Relaxed crystal structures

GeAs2S5 (P63/mmc), relaxed in r2SCAN+rVV10:
{"group": "P6_3/mmc", "cell": {"a": 3.514, "c": 30.136}, "sites": [["Ge", "2a", 0, 0, 0], ["As", "4e", 0, 0, 0.1912], ["S", "2c", "1/3", "2/3", 0.25], ["S", "4f", "1/3", "2/3", 0.0451], ["S", "4f", "1/3", "2/3", 0.645]]}

GeAs2S5 (P2/c), relaxed in r2SCAN+rVV10:
{"group": "P2/c", "cell": {"a": 7.48, "b": 5.001, "c": 10.735, "beta": 107.07}, "sites": [["Ge", "2e", 0, 0.7392, 0.25], ["As", "4g", 0.6504, 0.1938, 0.1533], ["S", "4g", 0.8341, 1.0088, 0.3412], ["S", "4g", 0.8156, 0.5158, 0.0823], ["S", "2f", 0.5, 0.4809, 0.25]]}

GeAs2S5 (P-1), relaxed in r2SCAN+rVV10:
{"group": "P-1", "cell": {"a": 6.222, "b": 5.76, "c": 12.275, "alpha": 75.66, "beta": 96.38, "gamma": 104.56}, "sites": [["Ge", "2i", 0.7857, 0.0226, 0.2754], ["As", "2i", 0.876, 0.6204, 0.1032], ["As", "2i", 0.1968, 0.6709, 0.3542], ["S", "2i", 0.2324, 0.7064, 0.1696], ["S", "2i", 0.1274, 0.0449, 0.3536], ["S", "2i", 0.7561, 0.9643, 0.1012], ["S", "2i", 0.563, 0.7656, 0.4069], ["S", "2i", 0.6948, 0.3807, 0.2579]]}

GeAs2S5 (Pnna), relaxed in r2SCAN+rVV10:
{"group": "Pnna", "cell": {"a": 10.676, "b": 14.304, "c": 5.047}, "sites": [["Ge", "4d", 0.1584, 0.25, 0.25], ["As", "8e", 0.1225, 0.0768, 0.7992], ["S", "8e", 0.2783, 0.1645, 0.9852], ["S", "8e", 0.0227, 0.1614, 0.4784], ["S", "4c", 0.25, 0, 0.5166]]}

GeAs2S5 (Cc), no spin, relaxed in r2SCAN+rVV10:
{"group": "Cc", "cell": {"a": 7.422, "b": 7.392, "c": 14.701, "beta": 79.88}, "sites": [["Ge", "4a", 0, 0.0818, 0], ["As", "4a", 0.1335, 0.3474, 0.1679], ["As", "4a", 0.3243, 0.0963, 0.3325], ["S", "4a", 0.2342, 0.1063, 0.078], ["S", "4a", 0.7262, 0.1047, 0.0882], ["S", "4a", 0.3641, 0.3548, 0.2497], ["S", "4a", 0.5442, 0.1632, 0.417], ["S", "4a", 0.048, 0.1716, 0.4176]]}

GeAs2S5 (Pba2), relaxed in r2SCAN+rVV10:
{"group": "Pba2", "cell": {"a": 7.151, "b": 9.84, "c": 5.465}, "sites": [["Ge", "2b", 0, 0.5, 0.488], ["As", "4c", 0.0143, 0.1596, 0.4461], ["S", "4c", 0.2809, 0.0808, 0.2348], ["S", "4c", 0.102, 0.324, 0.7158], ["S", "2a", 0, 0, 0.7411]]}

GeAs2S5 (P21/c), relaxed in r2SCAN+rVV10:
{"group": "P2_1/c", "cell": {"a": 15.6, "b": 4.542, "c": 11.184, "beta": 86.98}, "sites": [["Ge", "4e", 0.4062, 0.9979, 0.0111], ["As", "4e", 0.0437, 0.5118, 0.1398], ["As", "4e", 0.2344, 0.5442, 0.0045], ["S", "4e", 0.0609, 0.6682, 0.3295], ["S", "4e", 0.1642, 0.23, 0.1366], ["S", "4e", 0.3197, 0.2385, 0.8915], ["S", "4e", 0.3274, 0.7163, 0.1377], ["S", "4e", 0.4984, 0.7702, 0.882]]}

GeAs2S5 (P21/c), relaxed in r2SCAN+rVV10:
{"group": "P2_1/c", "cell": {"a": 30.503, "b": 4.486, "c": 11.457, "beta": 90.69}, "sites": [["Ge", "4e", 0.3613, 0.9676, 0.7727], ["Ge", "4e", 0.4569, -0.0218, 0.7549], ["As", "4e", 0.0452, -0.0422, 0.2559], ["As", "4e", 0.137, -0.0412, 0.1132], ["As", "4e", 0.1789, 0.4641, 0.901], ["As", "4e", 0.2726, 0.5071, 0.7701], ["S", "4e", 0.0096, 0.6164, 0.3643], ["S", "4e", 0.0763, 0.6646, 0.1148], ["S", "4e", 0.1254, 0.1172, 0.927], ["S", "4e", 0.1913, 0.6192, 0.0867], ["S", "4e", 0.241, 0.1845, 0.8997], ["S", "4e", 0.3136, 0.2061, 0.6566], ["S", "4e", 0.3242, 0.6833, 0.8972], ["S", "4e", 0.4062, 0.7452, 0.6469], ["S", "4e", 0.412, 0.2092, 0.8776], ["S", "4e", 0.5029, 0.7308, 0.8726]]}

GeAs2S5 (P-1), relaxed in r2SCAN+rVV10:
{"group": "P-1", "cell": {"a": 11.235, "b": 4.435, "c": 31.225, "alpha": 85.83, "beta": 93.76, "gamma": 90.25}, "sites": [["Ge", "2i", 0.0862, 0.0493, 0.4077], ["Ge", "2i", 0.3489, 0.0457, 0.4076], ["Ge", "2i", 0.8497, 0.5444, 0.4085], ["Ge", "2i", 0.587, 0.5454, 0.4079], ["As", "2i", 0.7773, 0.8331, 0.0592], ["As", "2i", 0.0023, 0.3083, 0.101], ["As", "2i", 0.2839, 0.3149, 0.0968], ["As", "2i", 0.4942, 0.8333, 0.0551], ["As", "2i", 0.2817, -0.0119, 0.2557], ["As", "2i", 0.0585, 0.5141, 0.2117], ["As", "2i", 0.7742, 0.508, 0.213], ["As", "2i", 0.5701, -0.0162, 0.2587], ["S", "2i", 0.9092, 0.4972, 0.0389], ["S", "2i", 0.8673, 0.9546, 0.123], ["S", "2i", 0.3509, 0.5029, 0.033], ["S", "2i", 0.4234, 0.9593, 0.1172], ["S", "2i", 0.1339, 0.0379, 0.066], ["S", "2i", 0.6381, 0.5259, 0.0901], ["S", "2i", 0.1457, 0.3223, 0.275], ["S", "2i", 0.1963, 0.8658, 0.1913], ["S", "2i", 0.7146, 0.3165, 0.2773], ["S", "2i", 0.6313, 0.8591, 0.1949], ["S", "2i", 0.924, 0.7859, 0.2445], ["S", "2i", 0.4222, 0.2954, 0.2263], ["S", "2i", 0.2094, 0.8308, 0.3656], ["S", "2i", 0.9586, 0.32, 0.3627], ["S", "2i", 0.4597, 0.3198, 0.362], ["S", "2i", 0.7114, 0.8059, 0.3666], ["S", "2i", 0.2266, 0.2586, 0.4502], ["S", "2i", 0.4753, 0.7714, 0.4527], ["S", "2i", 0.9771, 0.7741, 0.4534], ["S", "2i", 0.7246, 0.2918, 0.451]]}

GeS2 (Cmce), no spin, relaxed in r2SCAN+rVV10:
{"group": "Cmce", "cell": {"a": 10.896, "b": 11.071, "c": 4.757}, "sites": [["Ge", "8d", 0.1332, 0, 0], ["S", "8e", 0.25, 0.1256, 0.25], ["S", "8f", 0, 0.1174, 0.7723]]}

GeAs2S5 (P21/c), relaxed in r2SCAN+rVV10:
{"group": "P2_1/c", "cell": {"a": 7.731, "b": 10.866, "c": 9.383, "beta": 94.92}, "sites": [["Ge", "4e", 0.0379, 0.0997, 0.1101], ["As", "4e", 0.3139, 0.7399, 0.5465], ["As", "4e", 0.4659, 0.0606, 0.1893], ["S", "4e", 0.0807, 0.7151, 0.8893], ["S", "4e", 0.1584, 0.0538, 0.907], ["S", "4e", 0.2216, 0.0948, 0.3048], ["S", "4e", 0.3323, 0.5629, 0.1195], ["S", "4e", 0.4717, 0.2434, 0.607]]}
